Relaxed structures from a DFT study of Zr-Al divacancy in Zr3Al (Pm-3m)

They can include metastable forms and reference structures, such as a clean host or a free molecule. Learned potentials proposed many of the starting structures, and made any amorphous part.

A periodic cell (Al26Zr80), relaxed in r2SCAN:
106
Lattice="13.1323 0 0 0 13.1323 0 0 0 13.1323" pbc="T T T"
Al 4.318 0.009 0.008
Al 8.814 0.009 0.007
Zr 2.164 2.2 0.021
Zr 6.566 2.18 -0.001
Zr 10.966 2.201 0.019
Al 4.338 4.358 0.01
Al 8.794 4.358 0.01
Zr 2.169 6.563 0.003
Zr 6.566 6.557 0.01
Zr 10.963 6.563 0.003
Al 4.369 8.76 0.007
Al 8.764 8.76 0.007
Zr 2.203 10.937 0.014
Zr 10.929 10.938 0.014
Zr 6.566 10.955 0.006
Zr 2.166 0.02 2.2
Zr 6.566 0.001 2.179
Zr 10.967 0.022 2.199
Zr 4.354 2.183 2.182
Zr 8.778 2.183 2.182
Zr 2.109 4.331 2.177
Zr 11.023 4.331 2.177
Zr 6.566 4.371 2.184
Zr 4.346 6.547 2.186
Zr 8.786 6.548 2.186
Zr 0 6.603 2.18
Zr 6.566 8.749 2.189
Zr 2.186 8.754 2.194
Zr 10.946 8.754 2.194
Zr 0 10.866 2.236
Zr 4.359 10.955 2.193
Zr 8.774 10.955 2.192
Zr 2.109 2.178 4.33
Zr 11.023 2.178 4.33
Al 4.338 0.011 4.357
Al 8.794 0.011 4.356
Zr 6.566 2.185 4.37
Al 0 4.405 4.404
Al 4.338 4.356 4.355
Al 8.794 4.356 4.355
Zr 2.176 6.554 4.371
Zr 6.566 6.554 4.363
Zr 10.956 6.554 4.371
Al 0 8.753 4.391
Al 4.373 8.754 4.371
Al 8.759 8.754 4.371
Zr 2.18 10.954 4.377
Zr 6.566 10.951 4.369
Zr 10.952 10.954 4.377
Al 0 13.092 4.388
Zr 4.346 2.187 6.546
Zr 8.786 2.187 6.546
Zr 2.169 0.004 6.562
Zr 6.566 0.011 6.556
Zr 10.963 0.004 6.562
Zr 0 2.181 6.601
Zr 2.176 4.372 6.553
Zr 6.566 4.364 6.553
Zr 10.956 4.372 6.553
Zr 0 6.593 6.591
Zr 4.38 6.555 6.554
Zr 8.752 6.555 6.554
Zr 2.201 8.755 6.567
Zr 6.566 8.753 6.555
Zr 10.931 8.755 6.567
Zr 0 10.926 6.593
Zr 4.379 10.952 6.558
Zr 8.753 10.952 6.558
Zr 6.566 2.19 8.748
Al 4.369 0.008 8.759
Al 8.763 0.008 8.759
Zr 2.186 2.195 8.752
Zr 10.946 2.195 8.752
Al 0 4.392 8.752
Al 4.373 4.372 8.753
Al 8.759 4.372 8.753
Zr 2.201 6.568 8.754
Zr 6.566 6.557 8.752
Zr 10.931 6.568 8.754
Al 0 8.765 8.764
Al 4.383 8.758 8.757
Al 8.749 8.758 8.757
Zr 2.197 10.948 8.759
Zr 10.935 10.948 8.759
Zr 6.566 10.953 8.754
Al 0 13.123 8.787
Zr 2.203 0.015 10.937
Zr 10.929 0.015 10.936
Zr 0 2.237 10.865
Zr 6.566 4.37 10.95
Zr 0 6.593 10.925
Zr 2.197 8.76 10.947
Zr 10.935 8.76 10.947
Zr 0 10.916 10.915
Zr 6.566 0.007 10.954
Zr 4.358 2.193 10.954
Zr 8.773 2.194 10.954
Zr 2.18 4.378 10.953
Zr 10.951 4.378 10.953
Zr 4.379 6.559 10.951
Zr 8.753 6.559 10.951
Zr 6.566 8.755 10.952
Zr 4.378 10.952 10.951
Zr 8.754 10.952 10.951
Al 0 4.389 13.091
Al 0 8.788 13.122

A periodic cell (Al26Zr80), relaxed in r2SCAN:
106
Lattice="13.1323 0 0 0 13.1323 0 0 0 13.1323" pbc="T T T"
Al 4.326 0.013 0.039
Al 8.794 0.007 -0.001
Zr 2.186 2.186 0.037
Zr 6.553 2.177 0.03
Zr 10.939 2.215 0.029
Al 0.014 4.326 0.04
Al 4.349 4.349 0.038
Al 8.76 4.366 0.002
Zr 2.178 6.553 0.03
Al 0.007 8.794 -0.001
Al 4.366 8.76 0.002
Zr 2.215 10.939 0.029
Zr 6.562 0.001 2.19
Zr 10.944 0.011 2.216
Zr 8.758 2.187 2.187
Zr 6.558 4.372 2.197
Zr 10.947 4.382 2.198
Zr 0.001 6.562 2.19
Zr 4.373 6.558 2.197
Zr 8.756 6.566 2.173
Zr 2.187 8.758 2.187
Zr 6.566 8.756 2.173
Zr 10.948 8.757 2.171
Zr 0.012 10.944 2.216
Zr 4.382 10.947 2.199
Zr 8.757 10.948 2.171
Zr 2.239 0.039 2.332
Zr 0.04 2.239 2.333
Zr 4.342 2.187 2.274
Zr 2.187 4.342 2.274
Zr 6.608 2.19 4.376
Zr 10.91 2.193 4.38
Al 4.415 4.415 4.377
Al 8.757 4.391 4.374
Al 13.096 4.419 4.38
Zr 2.19 6.608 4.376
Zr 6.593 6.593 4.375
Zr 10.917 6.598 4.377
Al 4.391 8.757 4.374
Al 8.759 8.759 4.372
Al 13.121 8.764 4.369
Zr 2.193 10.91 4.381
Zr 6.599 10.917 4.377
Zr 10.92 10.92 4.372
Al 4.419 13.096 4.38
Al 8.765 13.12 4.37
Al 13.099 13.099 4.356
Zr 2.182 0.037 6.485
Zr 0.037 2.181 6.485
Zr 4.34 2.189 6.482
Zr 2.19 4.339 6.482
Zr 6.562 0.004 6.556
Zr 10.96 0.001 6.555
Zr 8.757 2.189 6.564
Zr 6.562 4.375 6.556
Zr 10.949 4.379 6.556
Zr 0.004 6.562 6.556
Zr 4.375 6.562 6.556
Zr 8.754 6.566 6.58
Zr 2.189 8.757 6.564
Zr 6.566 8.754 6.58
Zr 10.945 8.756 6.577
Zr 4.38 10.949 6.557
Zr 8.756 10.945 6.577
Zr 0.001 10.96 6.555
Al 0.012 0.012 8.75
Al 4.36 0.015 8.723
Zr 2.189 2.189 8.727
Zr 6.549 2.191 8.726
Zr 10.959 2.19 8.724
Al 0.015 4.36 8.723
Al 4.359 4.359 8.721
Zr 2.191 6.549 8.726
Zr 2.19 10.959 8.724
Al 8.758 0.006 8.757
Al 8.757 4.369 8.757
Zr 6.556 6.555 8.762
Zr 10.952 6.556 8.759
Al 0.007 8.758 8.757
Al 4.369 8.757 8.757
Al 8.757 8.756 8.767
Zr 6.557 10.952 8.759
Zr 10.951 10.95 8.756
Zr 2.219 0.001 10.904
Zr 10.924 0.01 10.909
Zr 0.001 2.219 10.904
Zr 4.368 2.184 10.95
Zr 8.755 2.188 10.944
Zr 2.185 4.368 10.95
Zr 6.553 4.361 10.947
Zr 10.955 4.367 10.946
Zr 4.362 6.553 10.947
Zr 8.754 6.554 10.944
Zr 2.188 8.755 10.944
Zr 6.554 8.754 10.944
Zr 10.954 8.752 10.942
Zr 0.01 10.924 10.909
Zr 4.367 10.955 10.946
Zr 8.752 10.954 10.942
Zr 6.556 0.013 10.951
Zr 0.013 6.556 10.952
Zr 6.555 6.555 13.128
Zr 10.963 6.559 13.127
Al 8.758 8.758 13.121
Zr 10.919 10.918 13.122
Zr 6.56 10.963 13.127

A periodic cell (Al26Zr80), relaxed in r2SCAN:
106
Lattice="13.1323 0 0 0 13.1323 0 0 0 13.1323" pbc="T T T"
Al 4.314 0.005 0.012
Al 8.819 0.005 0.012
Al 0.001 4.356 0.013
Al 4.357 4.356 0.01
Al 8.776 4.356 0.01
Zr 2.164 6.559 0.001
Zr 6.567 6.56 0.011
Zr 10.969 6.559 0.001
Al 4.367 8.763 0.007
Al 8.766 8.763 0.007
Zr 2.2 10.932 0.008
Zr 10.934 10.933 0.009
Zr 6.567 10.959 0.013
Zr 2.152 2.192 0.054
Zr 10.981 2.192 0.053
Zr 2.079 0.055 2.187
Zr 11.056 0.056 2.188
Zr 4.373 2.167 2.188
Zr 8.76 2.167 2.188
Al 0 2.314 2.188
Zr 2.187 4.361 2.188
Zr 6.566 4.365 2.188
Zr 10.946 4.361 2.188
Zr 0.001 6.614 2.188
Zr 4.362 6.561 2.188
Zr 8.771 6.561 2.188
Zr 2.181 8.75 2.188
Zr 10.952 8.749 2.188
Zr 6.567 8.769 2.188
Zr 0.001 10.839 2.188
Zr 4.339 10.966 2.188
Zr 8.795 10.966 2.188
Zr 6.567 13.119 2.188
Zr 2.151 2.192 4.321
Zr 10.981 2.192 4.322
Al 4.314 0.005 4.363
Al 8.819 0.005 4.363
Zr 6.567 2.169 4.378
Al 0.001 4.356 4.362
Al 4.357 4.356 4.365
Al 8.776 4.356 4.365
Zr 2.164 6.559 4.375
Zr 6.567 6.56 4.364
Zr 10.969 6.559 4.374
Al 0 8.779 4.393
Al 4.367 8.763 4.368
Al 8.766 8.763 4.368
Zr 2.2 10.932 4.367
Zr 10.933 10.932 4.366
Zr 6.567 10.959 4.362
Zr 2.17 4.366 6.543
Zr 10.964 4.367 6.543
Zr 2.212 0 6.602
Zr 6.567 0.007 6.558
Zr 10.921 0 6.602
Zr 0 2.208 6.626
Zr 4.353 2.183 6.55
Zr 8.78 2.183 6.55
Zr 6.567 4.366 6.552
Zr 0 6.581 6.577
Zr 4.376 6.556 6.556
Zr 8.757 6.556 6.556
Zr 2.195 8.762 6.564
Zr 6.567 8.752 6.554
Zr 10.938 8.762 6.564
Zr 0.001 10.931 6.582
Zr 4.384 10.951 6.554
Zr 8.749 10.951 6.554
Al 4.373 0.004 8.754
Al 8.76 0.004 8.754
Zr 2.184 2.194 8.754
Zr 6.567 2.193 8.754
Zr 10.949 2.194 8.754
Al 0 4.379 8.754
Al 4.366 4.366 8.754
Al 8.767 4.366 8.754
Zr 2.198 6.563 8.754
Zr 6.567 6.551 8.754
Zr 10.935 6.563 8.754
Al 0 8.772 8.754
Al 4.381 8.757 8.754
Al 8.752 8.757 8.754
Zr 2.196 10.946 8.754
Zr 6.567 10.944 8.754
Zr 10.937 10.946 8.754
Al 0 13.12 8.754
Zr 2.212 0.001 10.905
Zr 6.567 0.007 10.95
Zr 10.921 0 10.905
Zr 0 2.208 10.881
Zr 0.001 6.581 10.93
Zr 2.195 8.762 10.943
Zr 10.938 8.762 10.944
Zr 0.001 10.931 10.926
Zr 4.354 2.183 10.957
Zr 8.78 2.183 10.957
Zr 2.17 4.366 10.964
Zr 6.567 4.366 10.956
Zr 10.964 4.367 10.964
Zr 4.376 6.556 10.951
Zr 8.757 6.556 10.951
Zr 6.567 8.752 10.954
Zr 4.384 10.951 10.954
Zr 8.749 10.951 10.954
Zr 6.567 2.169 13.129
Al 0 8.779 13.114

A periodic cell (Al26Zr80), relaxed in r2SCAN:
106
Lattice="13.1323 0 0 0 13.1323 0 0 0 13.1323" pbc="T T T"
Al 4.347 -0.001 0.033
Al 8.786 -0.001 0.033
Zr 6.566 2.193 0.031
Al 4.352 4.375 0.04
Al 8.78 4.375 0.04
Zr 2.173 6.565 0.03
Zr 6.566 6.565 0.038
Zr 10.959 6.565 0.03
Al 4.352 8.755 0.04
Al 8.78 8.756 0.04
Zr 6.566 10.937 0.031
Zr 2.191 2.192 0.064
Zr 10.941 2.192 0.064
Zr 2.191 10.939 0.065
Zr 10.942 10.939 0.065
Zr 2.222 -0.001 2.233
Zr 6.566 -0.001 2.219
Zr 10.912 0 2.233
Zr 4.373 2.186 2.227
Zr 8.76 2.186 2.227
Zr 2.112 4.342 2.216
Zr 11.02 4.342 2.216
Zr 6.566 4.396 2.212
Zr 0 6.565 2.196
Zr 4.315 6.565 2.213
Zr 8.817 6.565 2.213
Zr 6.566 8.734 2.212
Zr 2.112 8.788 2.216
Zr 11.02 8.788 2.216
Zr 4.373 10.944 2.227
Zr 8.76 10.945 2.227
Al 4.34 -0.001 4.394
Al 8.793 -0.001 4.394
Zr 2.101 2.179 4.354
Zr 6.566 2.189 4.403
Zr 11.031 2.179 4.354
Al 0 4.402 4.433
Al 4.338 4.368 4.381
Al 8.794 4.369 4.381
Zr 2.167 6.565 4.385
Zr 6.566 6.565 4.381
Zr 10.966 6.565 4.385
Al 0 8.728 4.434
Al 4.338 8.762 4.381
Al 8.794 8.762 4.381
Zr 6.566 10.941 4.403
Zr 2.102 10.951 4.355
Zr 11.031 10.951 4.354
Al 0 -0.001 4.464
Zr 2.183 -0.001 6.572
Zr 6.566 -0.001 6.573
Zr 10.949 -0.001 6.572
Zr 0 2.212 6.637
Zr 4.353 2.188 6.562
Zr 8.779 2.188 6.562
Zr 2.184 4.374 6.571
Zr 6.566 4.374 6.569
Zr 10.948 4.374 6.571
Zr 0 6.565 6.633
Zr 4.386 6.565 6.567
Zr 8.747 6.565 6.567
Zr 2.184 8.756 6.57
Zr 6.566 8.756 6.569
Zr 10.948 8.756 6.57
Zr 0 10.919 6.636
Zr 4.353 10.943 6.562
Zr 8.779 10.943 6.562
Al 0 -0.001 8.777
Al 4.384 -0.001 8.765
Al 8.748 -0.001 8.765
Zr 2.208 2.189 8.767
Zr 6.566 2.187 8.76
Zr 10.924 2.189 8.767
Al 0 4.39 8.774
Al 4.383 4.378 8.769
Al 8.75 4.378 8.769
Zr 2.207 6.565 8.771
Zr 6.566 6.566 8.771
Zr 10.925 6.565 8.771
Al 0 8.741 8.774
Al 4.383 8.753 8.769
Al 8.75 8.753 8.769
Zr 2.208 10.942 8.766
Zr 6.566 10.944 8.761
Zr 10.924 10.941 8.766
Zr 0 2.216 10.897
Zr 0 6.565 10.915
Zr 0 10.915 10.897
Zr 2.226 -0.001 10.957
Zr 6.566 -0.001 10.966
Zr 10.906 -0.001 10.957
Zr 4.379 2.197 10.973
Zr 8.753 2.197 10.973
Zr 2.197 4.382 10.968
Zr 6.566 4.379 10.976
Zr 10.936 4.382 10.968
Zr 4.382 6.565 10.976
Zr 8.75 6.566 10.976
Zr 2.196 8.749 10.968
Zr 10.936 8.749 10.968
Zr 6.566 8.752 10.976
Zr 4.379 10.933 10.974
Zr 8.754 10.933 10.974
Zr 0 0 13.118
Al 0 4.383 13.106
Al 0 8.748 13.106

A periodic cell (Al26Zr80), relaxed in r2SCAN:
106
Lattice="13.1323 0 0 0 13.1323 0 0 0 13.1323" pbc="T T T"
Al 4.33 0.004 0.003
Al 8.803 0.004 0.003
Zr 2.176 2.187 0.044
Zr 10.957 2.187 0.044
Al 0 4.344 0.032
Al 4.35 4.362 0.014
Al 8.783 4.362 0.014
Zr 2.16 6.545 0.011
Zr 10.973 6.545 0.011
Zr 6.567 6.559 0.007
Al 4.367 8.753 0.006
Al 8.767 8.753 0.006
Zr 2.22 10.921 -0.001
Zr 10.914 10.921 -0.001
Zr 6.567 10.953 0.005
Zr 2.177 0.044 2.186
Zr 10.956 0.045 2.186
Al 0.001 2.188 2.188
Zr 4.396 2.189 2.188
Zr 8.737 2.189 2.188
Zr 2.176 4.332 2.189
Zr 10.957 4.332 2.189
Zr 6.567 4.385 2.195
Zr 0.001 6.623 2.157
Zr 4.356 6.556 2.189
Zr 8.777 6.556 2.189
Zr 2.179 8.755 2.188
Zr 6.567 8.755 2.188
Zr 10.954 8.755 2.188
Zr 0 10.888 2.218
Zr 4.356 10.954 2.186
Zr 8.777 10.954 2.186
Zr 6.567 13.125 2.181
Al 0 0.033 4.344
Zr 2.177 2.19 4.332
Zr 10.956 2.19 4.332
Al 4.35 0.015 4.361
Al 8.783 0.015 4.361
Zr 6.567 2.196 4.384
Al 4.33 4.373 4.372
Al 8.803 4.373 4.372
Zr 2.219 6.589 4.376
Zr 6.567 6.557 4.371
Zr 10.914 6.589 4.375
Al 0 8.729 4.384
Al 4.366 8.756 4.369
Al 8.767 8.757 4.369
Zr 2.16 10.965 4.364
Zr 6.567 10.951 4.368
Zr 10.973 10.965 4.364
Zr 2.16 0.012 6.544
Zr 10.973 0.012 6.544
Zr 6.567 0.008 6.558
Zr 0.001 2.158 6.621
Zr 4.356 2.19 6.555
Zr 8.777 2.19 6.555
Zr 2.22 4.377 6.588
Zr 6.567 4.372 6.556
Zr 10.914 4.377 6.588
Zr 0 6.591 6.589
Zr 4.385 6.566 6.564
Zr 8.748 6.566 6.564
Zr 2.192 8.755 6.562
Zr 6.567 8.761 6.557
Zr 10.941 8.755 6.562
Zr 0 10.938 6.571
Zr 4.371 10.955 6.554
Zr 8.762 10.955 6.553
Al 0 4.385 8.728
Zr 6.566 10.951 8.748
Al 4.366 0.007 8.752
Al 8.767 0.007 8.752
Zr 2.179 2.189 8.754
Zr 6.567 2.189 8.754
Zr 10.954 2.189 8.754
Al 4.367 4.37 8.756
Al 8.767 4.37 8.756
Zr 2.192 6.563 8.754
Zr 6.567 6.559 8.759
Zr 10.941 6.563 8.754
Al 0 8.755 8.754
Al 4.378 8.755 8.754
Al 8.755 8.755 8.754
Zr 2.192 10.946 8.753
Zr 10.941 10.946 8.753
Al 0 13.125 8.78
Zr 2.219 0.001 10.92
Zr 10.914 0 10.92
Zr 0 2.22 10.886
Zr 0 6.572 10.937
Zr 2.192 8.754 10.945
Zr 10.941 8.754 10.945
Zr 0.001 10.919 10.918
Zr 4.385 10.944 10.943
Zr 8.748 10.944 10.943
Zr 6.567 0.005 10.951
Zr 4.356 2.187 10.953
Zr 8.777 2.187 10.953
Zr 2.16 4.365 10.963
Zr 6.567 4.369 10.95
Zr 10.973 4.365 10.963
Zr 4.371 6.555 10.954
Zr 8.762 6.555 10.954
Zr 6.567 8.749 10.95
Zr 6.567 2.182 13.124
Al 0 8.781 13.123

A periodic cell (Al26Zr80), relaxed in r2SCAN:
106
Lattice="13.1323 0 0 0 13.1323 0 0 0 13.1323" pbc="T T T"
Zr 2.173 2.195 0.029
Zr 6.548 2.162 0.017
Zr 10.911 2.16 0.033
Al 8.753 4.331 0.024
Al 13.103 4.311 0.022
Al 4.351 4.361 0.021
Zr 2.156 6.559 0.02
Zr 6.554 6.559 0.024
Zr 10.932 6.559 0.013
Al 4.351 8.756 0.021
Al 8.754 8.787 0.024
Al 13.103 8.807 0.021
Zr 2.174 10.922 0.028
Zr 6.549 10.956 0.016
Zr 10.91 10.958 0.033
Al 4.323 13.125 0.003
Zr 8.781 2.103 2.191
Zr 4.357 2.178 2.208
Zr 13.09 2.158 2.214
Zr 6.564 4.34 2.2
Zr 10.928 4.348 2.196
Zr 2.156 4.352 2.207
Zr 4.363 6.559 2.203
Zr 8.741 6.559 2.198
Zr 13.111 6.559 2.193
Zr 2.156 8.766 2.206
Zr 6.564 8.779 2.2
Zr 10.928 8.77 2.196
Zr 4.358 10.939 2.208
Zr 8.781 11.016 2.191
Zr 13.089 10.959 2.213
Zr 2.245 13.125 2.249
Zr 6.509 13.124 2.194
Zr 10.933 2.102 4.344
Zr 10.933 11.015 4.344
Zr 2.158 2.173 4.391
Zr 6.558 2.169 4.385
Al 8.755 4.331 4.369
Al 13.101 4.33 4.37
Al 4.358 4.366 4.385
Zr 2.16 6.559 4.383
Zr 6.558 6.559 4.377
Zr 10.926 6.559 4.384
Al 4.358 8.752 4.385
Al 8.755 8.787 4.37
Al 13.1 8.787 4.371
Zr 2.157 10.944 4.391
Zr 6.558 10.948 4.385
Al 0.019 13.125 4.402
Al 4.358 13.125 4.405
Al 8.706 13.125 4.418
Zr 4.357 2.194 6.581
Zr 8.739 2.169 6.566
Zr 13.108 2.162 6.576
Zr 10.924 4.339 6.56
Zr 2.159 4.372 6.572
Zr 6.556 4.373 6.568
Zr 4.358 6.559 6.569
Zr 8.747 6.558 6.567
Zr 13.101 6.559 6.57
Zr 2.159 8.746 6.572
Zr 6.556 8.745 6.568
Zr 10.924 8.778 6.561
Zr 4.357 10.924 6.581
Zr 8.739 10.949 6.567
Zr 13.108 10.956 6.576
Zr 2.185 13.125 6.607
Zr 6.519 13.125 6.605
Zr 10.931 13.125 6.616
Zr 2.164 2.19 8.773
Zr 6.544 2.194 8.767
Zr 10.916 2.179 8.767
Al 4.354 4.376 8.771
Al 8.739 4.365 8.767
Al 13.104 4.361 8.773
Zr 2.158 6.559 8.768
Zr 6.555 6.559 8.766
Zr 10.921 6.559 8.762
Al 4.353 8.742 8.771
Al 8.739 8.752 8.767
Al 13.104 8.756 8.773
Zr 2.164 10.928 8.774
Zr 6.544 10.924 8.768
Zr 10.917 10.939 8.766
Al 4.347 13.125 8.777
Al 8.718 13.125 8.766
Al 13.121 13.125 8.801
Zr 2.196 13.125 10.929
Zr 6.518 13.126 10.939
Zr 10.874 13.125 10.877
Zr 4.351 2.19 10.961
Zr 8.733 2.173 10.968
Zr 13.096 2.194 10.951
Zr 2.16 4.371 10.965
Zr 6.552 4.372 10.965
Zr 10.918 4.351 10.968
Zr 4.357 6.559 10.966
Zr 8.741 6.559 10.964
Zr 13.105 6.559 10.968
Zr 2.16 8.747 10.965
Zr 6.552 8.745 10.965
Zr 10.918 8.766 10.968
Zr 4.351 10.927 10.96
Zr 8.733 10.945 10.967
Zr 13.096 10.923 10.951
Al 8.721 13.125 13.105

A periodic cell (Al26Zr80), relaxed in r2SCAN:
106
Lattice="13.1323 0 0 0 13.1323 0 0 0 13.1323" pbc="T T T"
Al 4.354 0.019 0.008
Zr 6.579 2.187 0.016
Al 4.345 4.368 0.03
Al 8.752 4.378 0.021
Zr 2.161 6.553 0.027
Zr 6.566 6.565 0.02
Zr 10.943 6.551 0.016
Al 4.359 8.771 0.018
Al 8.763 8.785 0.03
Al 13.111 8.777 0.008
Zr 2.142 10.989 0.019
Zr 6.577 10.969 0.028
Zr 2.14 2.181 0.08
Zr 10.949 10.99 0.079
Zr 12.719 0.414 1.124
Zr 6.518 0.018 2.199
Zr 8.797 2.111 2.191
Zr 4.376 2.209 2.208
Zr 2.098 4.34 2.201
Zr 11.02 4.333 2.191
Zr 6.578 4.354 2.208
Zr 4.357 6.551 2.198
Zr 8.776 6.552 2.208
Zr 13.112 6.613 2.199
Zr 2.182 8.769 2.205
Zr 6.58 8.774 2.198
Zr 10.922 8.754 2.208
Zr 0.027 10.837 2.245
Zr 4.362 10.948 2.205
Zr 8.79 11.032 2.201
Zr 2.295 13.103 2.246
Zr 11.067 2.063 4.177
Zr 2.084 2.169 4.303
Al 8.811 4.32 4.347
Zr 10.962 11.047 4.303
Al 0.044 13.087 4.332
Al 4.371 0.016 4.412
Al 8.733 0.019 4.408
Zr 6.568 2.187 4.401
Al 4.335 4.366 4.372
Al 13.112 4.398 4.409
Zr 2.17 6.561 4.375
Zr 6.573 6.558 4.371
Zr 10.944 6.563 4.401
Al 4.383 8.748 4.39
Al 8.764 8.796 4.372
Al 13.115 8.76 4.412
Zr 6.57 10.96 4.375
Zr 2.213 10.918 4.451
Zr 8.802 2.178 6.541
Zr 10.953 4.328 6.541
Zr 2.185 0.02 6.564
Zr 6.544 0.017 6.598
Zr 10.954 0.023 6.58
Zr 4.329 2.209 6.56
Zr 13.107 2.177 6.58
Zr 2.156 4.379 6.561
Zr 6.573 4.375 6.554
Zr 4.373 6.554 6.567
Zr 8.755 6.558 6.554
Zr 13.113 6.586 6.598
Zr 2.187 8.748 6.587
Zr 6.577 8.757 6.567
Zr 10.922 8.802 6.56
Zr 4.382 10.943 6.587
Zr 13.11 10.946 6.564
Zr 8.752 10.975 6.561
Zr 6.553 2.203 8.739
Al 8.753 4.377 8.747
Zr 10.927 6.577 8.738
Al 4.346 0.017 8.772
Al 8.745 0.014 8.763
Al 13.129 0.002 8.791
Zr 2.167 2.206 8.769
Zr 10.938 2.192 8.789
Al 4.358 4.385 8.762
Al 13.117 4.385 8.762
Zr 2.176 6.573 8.769
Zr 6.564 6.567 8.765
Al 4.373 8.757 8.775
Al 8.746 8.772 8.762
Al 13.114 8.785 8.772
Zr 2.18 10.951 8.774
Zr 6.558 10.955 8.77
Zr 10.925 10.964 8.769
Zr 6.534 0.014 10.926
Zr 10.924 0.012 10.94
Zr 8.73 2.193 10.947
Zr 13.118 2.206 10.94
Zr 10.938 4.401 10.947
Zr 13.117 6.596 10.926
Zr 2.177 0.038 10.982
Zr 4.348 2.207 10.966
Zr 2.157 4.378 10.967
Zr 6.553 4.383 10.955
Zr 4.362 6.567 10.971
Zr 8.747 6.577 10.955
Zr 2.177 8.775 10.966
Zr 6.564 8.769 10.971
Zr 10.923 8.782 10.966
Zr 4.355 10.954 10.966
Zr 8.752 10.973 10.967
Zr 13.093 10.953 10.982
Al 8.756 0.021 13.115
Zr 10.857 2.274 13.092
Al 13.109 4.375 13.115

A periodic cell (Al26Zr80), relaxed in r2SCAN:
106
Lattice="13.1323 0 0 0 13.1323 0 0 0 13.1323" pbc="T T T"
Al 8.738 0.011 0.019
Zr 0.047 0.092 0.026
Zr 6.607 2.227 0
Zr 10.91 2.23 0.018
Al 4.355 4.321 0.002
Al 8.762 4.379 0.004
Zr 2.192 6.543 0.018
Al 8.748 8.746 0
Al 4.375 8.8 0
Zr 6.606 10.907 0.006
Zr 10.915 10.934 0.004
Zr 6.585 0 2.204
Zr 10.933 0.021 2.208
Zr 4.373 2.215 2.218
Zr 8.747 2.208 2.196
Zr 2.099 4.291 2.177
Zr 6.553 4.39 2.185
Zr 11.018 4.357 2.195
Zr 4.333 6.543 2.18
Zr 8.778 6.549 2.189
Zr 0.016 6.591 2.179
Zr 6.557 8.731 2.183
Zr 10.949 8.738 2.182
Zr 2.193 8.775 2.173
Zr 0.004 10.897 2.191
Zr 4.374 10.915 2.231
Zr 8.759 10.938 2.193
Zr 2.138 0.029 2.285
Al 4.37 0.008 4.342
Zr 2.106 2.189 4.349
Zr 11.013 2.206 4.338
Al 8.764 0.011 4.359
Zr 6.557 2.195 4.375
Al 0.003 4.406 4.41
Al 4.331 4.355 4.357
Al 8.784 4.371 4.365
Zr 2.175 6.552 4.369
Zr 6.553 6.559 4.372
Zr 10.962 6.557 4.377
Al 8.753 8.742 4.373
Al 0.005 8.755 4.391
Al 4.368 8.753 4.372
Zr 2.184 10.941 4.387
Zr 6.562 10.936 4.367
Zr 10.942 10.931 4.384
Al 13.113 13.09 4.392
Zr 2.19 0.002 6.5
Zr 6.577 0.004 6.534
Zr 10.927 0.005 6.541
Zr 8.776 2.199 6.546
Zr 0.003 2.163 6.609
Zr 4.345 2.162 6.554
Zr 2.18 4.35 6.56
Zr 6.554 4.374 6.562
Zr 10.958 4.372 6.561
Zr 0.008 6.592 6.596
Zr 4.372 6.557 6.557
Zr 8.748 6.559 6.567
Zr 2.197 8.774 6.578
Zr 6.556 8.751 6.566
Zr 10.938 8.753 6.575
Zr 0.004 10.936 6.599
Zr 8.746 10.938 6.56
Zr 4.377 10.976 6.565
Al 8.747 0.004 8.738
Zr 6.547 2.168 8.739
Zr 10.941 2.18 8.748
Zr 2.199 6.566 8.746
Al 4.372 0.006 8.764
Zr 2.2 2.169 8.774
Al 0.011 4.378 8.755
Al 4.369 4.357 8.755
Al 8.75 4.37 8.751
Zr 6.556 6.559 8.758
Zr 10.941 6.568 8.759
Al 0.014 8.774 8.771
Al 4.376 8.773 8.767
Al 8.742 8.762 8.76
Zr 2.209 10.968 8.786
Zr 6.542 10.971 8.758
Zr 10.936 10.958 8.758
Al 0.004 13.121 8.768
Al 2.161 0.008 10.905
Zr 6.633 0.007 10.918
Zr 0.043 2.176 10.886
Zr 4.346 2.179 10.913
Zr 8.751 2.202 10.936
Zr 2.194 4.397 10.947
Zr 6.551 4.354 10.94
Zr 10.952 4.372 10.936
Zr 0.001 6.58 10.923
Zr 8.748 6.562 10.941
Zr 6.549 8.773 10.949
Zr 10.945 8.768 10.948
Zr 8.742 10.942 10.939
Zr 0.054 10.971 10.938
Zr 4.344 10.969 10.922
Zr 10.874 0.012 10.95
Zr 4.389 6.559 10.961
Zr 2.21 8.738 10.956
Zr 2.226 2.103 13.052
Al 0.015 4.344 13.084
Zr 10.952 6.549 13.13
Zr 6.555 6.558 13.131
Al 0.02 8.782 13.114
Zr 2.227 11.056 13.092
